Relaxed crystal structures

NaBi5Nb4O18 (Cm), relaxed in HSE06:
{"group": "Cm", "cell": {"a": 5.49, "b": 25.135, "c": 5.563, "beta": 91.24}, "sites": [["Na", "2a", -0.005, 0, 0.0138], ["Bi", "2a", 0.4797, 0, 0.5402], ["Bi", "4b", 0.0373, 0.3002, 0.5797], ["Bi", "4b", 0.478, 0.3005, 0.0815], ["Nb", "4b", -0.0009, 0.082, 0.4877], ["Nb", "4b", 0.5006, 0.0833, 0.9936], ["O", "2a", 0.0866, 0, 0.4455], ["O", "2a", 0.4453, 0, 0.9305], ["O", "4b", 0.0823, 0.3452, 0.9541], ["O", "4b", 0.2295, 0.0882, 0.1773], ["O", "4b", 0.2348, 0.4345, 0.2375], ["O", "4b", 0.2378, 0.2516, 0.285], ["O", "4b", 0.2831, 0.2507, 0.7847], ["O", "4b", 0.2958, 0.4352, 0.7366], ["O", "4b", 0.311, 0.0831, 0.6658], ["O", "4b", 0.4421, 0.3454, 0.4637]]}
